Relaxed crystal structures

BaGa2Se2S2 (Cccm), relaxed in r2SCAN+rVV10:
{"group": "Cccm", "cell": {"a": 6.145, "b": 11.006, "c": 11.214}, "sites": [["Ba", "4a", 0, 0, 0.25], ["Ga", "8l", 0.0077, 0.2567, 0], ["Se", "8l", 0.2431, 0.9156, 0], ["S", "8k", 0.25, 0.25, 0.1556]]}

CdGa2Se2S2 (C2), relaxed in r2SCAN+rVV10:
{"group": "C2", "cell": {"a": 7.922, "b": 10.425, "c": 5.606, "beta": 133.69}, "sites": [["Cd", "2a", 0, 0, 0], ["Ga", "2a", 0, 0.4976, 0], ["Ga", "2b", 0, 0.7409, 0.5], ["Se", "4c", 0.2211, 0.3551, 0.4676], ["S", "4c", 0.2239, 0.6308, 0.989]]}

AgGa5Se8 (P-42m), relaxed in r2SCAN+rVV10:
{"group": "P-42m", "cell": {"a": 5.448, "c": 11.536}, "sites": [["Ag", "1a", 0, 0, 0], ["Ga", "1b", 0.5, 0.5, 0.5], ["Ga", "4m", 0, 0.5, 0.2555], ["Se", "4n", 0.232, 0.232, 0.3896], ["Se", "4n", 0.2718, 0.2718, 0.8649]]}
